Relaxed structures: Fm-3m Au(110) on Fm-3m Rb2O(111)

8 cells of Au(110) on 5 of Rb2O(111), with [001] along [1-21]; the film is strained by +1.9% and −0.1% in the plane and −1.1% along its normal. The learned potential PET-MAD placed the film on the substrate, for up to three pairs of terminations. DFT then relaxed up to 6 Å on each side of the interface, with the rest of the substrate held and the rest of the film rigid, and the same atoms of each slab alone.

The interface (Au64O25Rb50), relaxed in r2SCAN+rVV10:
139
Lattice="0 8.2129 0 -11.8543 -4.1064 0 0 0 44.8" pbc="T T F"
Rb -9.478 -2.742 7.225
Rb -11.849 1.365 7.225
Rb -7.107 1.365 7.225
Rb -2.366 1.365 7.225
Rb -4.736 5.471 7.225
O -7.119 -1.369 8.394
O -9.49 2.737 8.394
O -4.748 2.737 8.394
O -0.007 2.737 8.394
O -2.377 6.844 8.394
Rb -9.48 -0.002 9.342
Rb -4.739 -0.002 9.342
Rb -11.851 4.105 9.342
Rb -7.11 4.105 9.342
Rb -2.368 4.105 9.342
Rb -7.112 -1.37 11.307
Rb -9.483 2.737 11.307
Rb -4.742 2.737 11.307
Rb 0 2.737 11.307
Rb -2.371 6.843 11.307
O -9.483 0 12.288
O -4.742 0 12.288
O 0 0 12.288
O -7.113 4.106 12.288
O -2.371 4.106 12.288
Rb -9.483 -2.738 13.256
Rb -7.113 1.369 13.256
Rb -2.371 1.369 13.256
Rb -4.742 5.475 13.256
Rb 0 5.475 13.256
Rb -9.483 0 15.192
Rb -4.742 0 15.192
Rb 0 0 15.192
Rb -7.113 4.106 15.192
Rb -2.371 4.106 15.192
O -9.483 -2.738 16.16
O -7.113 1.369 16.16
O -2.371 1.369 16.16
O -4.742 5.475 16.16
O 0 5.475 16.16
Rb -7.113 -1.369 17.128
Rb -9.483 2.738 17.128
Rb -4.742 2.738 17.128
Rb 0 2.738 17.128
Rb -2.371 6.844 17.128
Rb -9.483 -2.738 19.064
Rb -7.113 1.369 19.064
Rb -2.371 1.369 19.064
Rb -4.742 5.475 19.064
Rb 0 5.475 19.064
O -7.113 -1.369 20.032
O -9.483 2.738 20.032
O -4.742 2.738 20.032
O 0 2.738 20.032
O -2.371 6.844 20.032
Rb -9.498 0.007 21.045
Rb -4.742 0.006 21.037
Rb -11.834 4.099 21.049
Rb -7.137 4.099 21.042
Rb -2.35 4.107 21.039
Rb -7.106 -1.361 23.046
Rb -4.732 2.771 23.027
Rb -9.472 2.717 23.149
Rb -0.004 2.72 23.103
Rb -2.382 6.856 23.051
O -9.478 -0.039 23.781
O -4.741 0.02 23.8
O -7.096 4.11 23.797
O -2.37 4.111 23.802
O -0.005 8.181 23.785
Rb -9.442 -2.693 25.13
Rb -7.007 1.377 25.127
Rb -2.43 1.379 25.123
Rb -4.745 5.489 25.121
Rb -0.068 5.497 25.128
Au -7.821 -0.668 27.703
Au -10.755 -0.622 27.693
Au -4.843 -0.509 27.669
Au -4.843 3.39 27.709
Au -10.796 3.511 27.68
Au -7.793 3.552 27.67
Au -1.899 3.574 27.669
Au -1.872 7.521 27.705
Au -9.283 1.466 28.876
Au -0.425 1.463 28.886
Au -6.285 5.556 28.903
Au -3.418 5.556 28.92
Au -9.307 -2.68 28.97
Au -6.381 1.437 28.959
Au -3.306 1.436 28.951
Au -0.37 5.535 28.971
Au -10.77 -0.601 30.506
Au -7.822 -0.602 30.51
Au -4.851 -0.599 30.492
Au -1.881 -0.601 30.511
Au -10.782 3.506 30.5
Au -7.812 3.508 30.494
Au -4.853 3.507 30.511
Au -1.887 3.508 30.494
Au -9.299 -2.658 31.883
Au -9.299 1.46 31.866
Au -6.335 1.452 31.879
Au -3.373 1.455 31.878
Au -0.407 1.458 31.868
Au -6.336 5.564 31.87
Au -3.371 5.562 31.872
Au -0.408 5.558 31.883
Au -10.786 -0.598 33.355
Au -7.822 -0.598 33.355
Au -4.859 -0.598 33.355
Au -1.895 -0.598 33.355
Au -10.786 3.508 33.355
Au -7.822 3.508 33.355
Au -4.859 3.508 33.355
Au -1.895 3.508 33.355
Au -9.302 -2.654 34.748
Au -9.302 1.453 34.748
Au -6.338 1.453 34.748
Au -3.375 1.452 34.748
Au -0.411 1.452 34.748
Au -6.338 5.559 34.748
Au -3.375 5.559 34.748
Au -0.411 5.559 34.748
Au -10.784 -0.603 36.326
Au -7.821 -0.603 36.326
Au -4.857 -0.603 36.326
Au -1.893 -0.603 36.326
Au -10.784 3.503 36.326
Au -7.821 3.503 36.326
Au -4.857 3.503 36.326
Au -1.893 3.504 36.326
Au -9.301 -2.656 37.558
Au -9.301 1.45 37.558
Au -6.338 1.45 37.558
Au -3.374 1.45 37.558
Au -0.411 1.45 37.558
Au -6.338 5.557 37.558
Au -3.374 5.556 37.558
Au -0.411 5.557 37.558

The strained slab of Fm-3m Au(110) alone (Au64), relaxed in r2SCAN+rVV10:
64
Lattice="0 8.2129 0 -11.8543 -4.1064 0 0 0 23.04" pbc="T T F"
Au -10.775 -0.593 6.598
Au -7.814 -0.593 6.598
Au -4.85 -0.592 6.598
Au -1.887 -0.593 6.597
Au -10.775 3.518 6.598
Au -7.813 3.518 6.598
Au -4.853 3.516 6.597
Au -1.884 3.518 6.597
Au -9.296 -2.645 7.831
Au -9.294 1.462 7.824
Au -6.333 1.461 7.825
Au -3.368 1.464 7.82
Au -0.407 1.461 7.825
Au -6.331 5.569 7.829
Au -3.369 5.567 7.825
Au -0.403 5.569 7.825
Au -10.783 -0.593 9.398
Au -7.817 -0.593 9.398
Au -4.853 -0.592 9.398
Au -1.892 -0.594 9.397
Au -10.783 3.512 9.397
Au -7.819 3.51 9.397
Au -4.854 3.512 9.396
Au -1.89 3.514 9.397
Au -9.301 -2.648 10.771
Au -9.302 1.458 10.77
Au -6.337 1.459 10.771
Au -3.373 1.459 10.769
Au -0.411 1.458 10.77
Au -6.338 5.564 10.77
Au -3.375 5.565 10.77
Au -0.411 5.566 10.771
Au -10.784 -0.596 12.255
Au -7.821 -0.596 12.255
Au -4.857 -0.596 12.255
Au -1.893 -0.596 12.255
Au -10.784 3.511 12.255
Au -7.821 3.511 12.255
Au -4.857 3.511 12.255
Au -1.893 3.511 12.255
Au -9.3 -2.651 13.648
Au -9.3 1.455 13.648
Au -6.337 1.455 13.648
Au -3.373 1.455 13.648
Au -0.409 1.455 13.648
Au -6.337 5.562 13.648
Au -3.373 5.562 13.648
Au -0.409 5.562 13.648
Au -10.783 -0.6 15.227
Au -7.819 -0.6 15.227
Au -4.855 -0.6 15.227
Au -1.892 -0.6 15.227
Au -10.783 3.506 15.227
Au -7.819 3.506 15.227
Au -4.855 3.506 15.227
Au -1.892 3.506 15.227
Au -9.3 -2.654 16.458
Au -9.3 1.453 16.458
Au -6.336 1.453 16.458
Au -3.373 1.453 16.458
Au -0.409 1.453 16.458
Au -6.336 5.559 16.458
Au -3.373 5.559 16.458
Au -0.409 5.559 16.458
